Relaxed surfaces of LiNbSSe (P63mc)

Miller indices refer to the conventional cell with roughly a = 3.4 Å, c = 13.3 Å. A slab's termination, or an adsorbate's site, needn't be the most stable one. Unless it was free, the lattice is the bulk crystal's, which may come from another functional.

A (0001) slab (4 Li, 4 Nb, 4 S and 4 Se atoms), relaxed in r2SCAN+rVV10 with the first 6 atoms held:
16
Lattice="3.4283 0 0 0 5.938 0 0 0 28.0386" pbc="T T F"
Se 0 1.979 12.158
Se 1.714 4.948 12.158
Li 0 0 14.019
Li 1.714 2.969 14.019
S 1.714 0.99 15.539
S 0 3.959 15.539
Li 0 0.031 7.848
S 0 2.015 8.919
S 1.714 4.91 8.911
Nb 1.714 0.998 10.455
Nb 0 3.95 10.463
Nb 0 1.973 17.104
Nb 1.714 4.955 17.083
Se 1.714 0.944 18.787
Se 0 4.005 18.786
Li 1.714 2.934 20.032

A (10-10) slab (8 Li, 8 Nb, 8 S and 8 Se atoms), relaxed in r2SCAN+rVV10:
32
Lattice="3.4283 0 0 0 13.2586 0 0 0 27.6457" pbc="T T F"
Nb 1.714 9.663 7.729
Se 0 11.505 8.237
S 0 8.023 8.371
Li 1.714 0.091 9.522
Li 1.714 6.494 9.487
Se 0 4.709 10.269
Nb 0 9.72 10.269
S 0 1.533 10.411
S 1.714 8.196 11.339
Se 1.714 11.407 11.314
Nb 1.714 3.082 11.41
Li 0 6.515 12.162
Li 0 0.077 12.315
Nb 1.714 9.736 13.322
S 1.714 1.544 13.393
Se 1.714 4.805 13.355
Nb 0 3.107 14.323
S 0 8.173 14.252
Se 0 11.434 14.29
Li 1.714 6.706 15.331
Li 1.714 13.145 15.483
Nb 0 9.711 16.236
S 0 1.567 16.307
Se 0 4.778 16.331
S 1.714 8.163 17.235
Nb 1.714 3.09 17.377
Se 1.714 11.338 17.376
Li 0 6.721 18.123
Li 0 13.123 18.159
S 1.714 1.394 19.275
Se 1.714 4.876 19.409
Nb 0 3.034 19.916

A (0001) slab (2 Li, 2 Nb, 2 S and 2 Se atoms), relaxed in r2SCAN+rVV10 with the first 4 atoms held:
8
Lattice="3.4283 0 0 -1.7142 2.969 0 0 0 26.1775" pbc="T T F"
Nb 1.714 0.99 10.462
Se 0 1.979 12.158
Li 0 0 14.019
S 1.714 0.99 15.539
Li 0 0 7.553
S 0 1.979 8.888
Nb 0 1.979 17.094
Se 1.714 0.99 18.759

A (10-11) slab (16 Li, 16 Nb, 16 S and 16 Se atoms), relaxed in r2SCAN+rVV10 with the first 26 atoms held:
64
Lattice="6.8566 0 0 1.7142 13.587 0 0 0 26.369" pbc="T T F"
S 3.428 7.518 11.102
S 6.857 7.518 11.102
S 3.428 0.617 11.585
S 6.857 0.617 11.585
Li 1.714 5.819 11.736
Li 5.142 5.819 11.736
Se 3.428 10.689 11.812
Se 6.857 10.689 11.812
Se 3.428 3.787 12.295
Se 6.857 3.787 12.295
Nb 1.714 1.915 12.89
Nb 5.142 1.915 12.89
Li 1.714 12.288 13.184
Li 5.142 12.288 13.184
Nb 3.428 8.601 13.373
Nb 6.857 8.601 13.373
S 1.714 6.869 13.999
S 5.142 6.869 13.999
S 3.428 13.555 14.482
S 6.857 13.555 14.482
Li 3.428 5.171 14.633
Li 6.857 5.171 14.633
Se 1.714 10.04 14.709
Se 5.142 10.04 14.709
Se 1.714 3.138 15.192
Se 5.142 3.138 15.192
Li 6.859 0.182 7.697
Nb 3.739 9.728 7.937
Nb 6.546 9.728 7.937
S 1.714 8.135 8.081
S 5.143 7.797 8.224
Se 1.714 11.34 8.569
S 1.728 1.324 8.691
S 5.128 1.316 8.693
Li 3.318 6.284 8.858
Li 6.967 6.285 8.863
Se 5.142 11.54 8.953
Se 1.715 4.424 9.369
Se 5.14 4.436 9.381
Nb 3.434 2.56 10.013
Nb 6.85 2.564 10.01
Li 6.896 13.044 10.177
Li 3.392 13.052 10.174
Nb 5.142 9.252 10.395
Nb 1.714 9.236 10.463
Nb 6.856 1.244 15.764
Nb 3.428 1.288 15.77
Li 3.474 11.518 16.234
Li 6.818 11.505 16.239
Nb 1.709 7.962 16.253
Nb 5.147 7.953 16.259
S 3.424 6.232 16.838
S 6.859 6.187 16.867
S 1.715 12.808 17.382
Li 1.765 4.624 17.463
Li 5.09 4.627 17.452
Se 3.416 9.309 17.683
Se 6.869 9.297 17.697
S 5.145 13.047 17.652
Se 3.429 2.671 18.169
Nb 1.393 0.972 18.253
Nb 5.469 0.975 18.251
Li 5.143 10.795 18.595
Se 6.86 2.14 19.981

A (10-13) slab (20 Li, 20 Nb, 20 S and 20 Se atoms), relaxed in r2SCAN+rVV10 with the first 32 atoms held:
80
Lattice="6.8566 0 0 1.7142 15.9727 0 0 0 27.1026" pbc="T T F"
Li 3.428 7.694 11.714
Li 6.857 7.694 11.714
Se 3.428 5.045 12.319
Se 6.857 5.045 12.319
Nb 1.714 10.796 12.605
Nb 5.142 10.796 12.605
Se 3.428 12.755 12.73
Se 6.857 12.755 12.73
Li 1.714 14.852 12.946
Li 5.142 14.852 12.946
S 1.714 0.693 12.972
S 5.142 0.693 12.972
Nb 3.428 2.533 13.016
Nb 6.857 2.533 13.016
S 1.714 8.403 13.383
S 5.142 8.403 13.383
Li 1.714 6.038 14.178
Li 5.142 6.038 14.178
Se 1.714 3.389 14.784
Se 5.142 3.389 14.784
Nb 3.428 9.14 15.07
Nb 6.857 9.14 15.07
Se 1.714 11.1 15.194
Se 5.142 11.1 15.194
Li 3.428 13.196 15.411
Li 6.857 13.196 15.411
S 1.714 15.01 15.436
S 5.142 15.01 15.436
Nb 1.714 0.878 15.481
Nb 5.142 0.878 15.481
S 3.428 6.747 15.847
S 6.857 6.747 15.847
Se 5.141 7.038 6.613
Se 3.425 15.852 6.723
Se 6.857 15.863 7.456
Li 3.352 1.851 7.671
Li 6.932 1.853 7.672
S 1.714 4.002 7.927
Nb 1.961 14.169 7.976
Nb 4.893 14.177 7.979
S 5.142 3.669 8.068
Nb 3.709 5.631 8.205
Nb 6.575 5.631 8.204
S 1.718 11.781 8.374
S 5.139 11.794 8.375
Li 3.453 10.011 8.511
Li 6.832 10.019 8.521
Se 1.714 6.772 9.555
Se 5.142 6.707 9.996
Li 5.142 0.544 10.062
Nb 6.858 12.486 10.149
Nb 3.428 12.474 10.171
Se 1.728 14.473 10.405
Se 5.129 14.473 10.408
Li 1.714 0.548 10.533
S 3.397 2.343 10.506
S 6.888 2.343 10.506
Nb 1.714 4.193 10.524
Nb 5.142 4.169 10.524
S 3.431 10.069 10.914
S 6.854 10.085 10.909
Li 6.93 4.635 17.052
Li 3.369 4.7 17.089
Se 6.827 1.749 17.274
Se 3.458 1.75 17.274
Nb 1.608 7.431 17.446
Nb 5.245 7.431 17.438
Se 3.432 9.291 17.798
S 3.428 13.326 17.819
Se 6.852 9.412 17.859
Li 1.717 11.631 17.861
Li 5.14 11.632 17.865
Nb 1.726 15.186 17.862
Nb 5.131 15.187 17.862
S 6.857 13.469 18.157
S 5.164 5.364 18.577
Li 5.145 2.999 18.712
S 1.706 5.463 18.668
Li 1.713 2.362 19.047
Se 3.428 15.924 19.72

A (0001) slab (6 Li, 6 Nb, 6 S and 6 Se atoms), relaxed in r2SCAN+rVV10 with the first 9 atoms held:
24
Lattice="5.938 0 0 2.969 5.1425 0 0 0 28.0386" pbc="T T F"
Se 1.979 0 12.158
Se 4.948 1.714 12.158
Se 1.979 3.428 12.158
Li 0 0 14.019
Li 2.969 1.714 14.019
Li 5.938 3.428 14.019
S 3.959 0 15.539
S 0.99 1.714 15.539
S 3.959 3.428 15.539
Li 0 0 7.825
Li 2.969 1.714 7.825
S 4.97 1.751 8.905
S 7.875 3.428 8.905
S 4.97 5.106 8.905
Nb 3.962 0.007 10.458
Nb 0.993 1.708 10.458
Nb 3.951 3.428 10.458
Nb 4.953 1.722 17.093
Nb 7.909 3.428 17.093
Nb 4.953 5.135 17.093
Se 3.98 0.037 18.78
Se 1.011 1.677 18.78
Se 3.916 3.428 18.78
Li 5.938 3.428 20.082
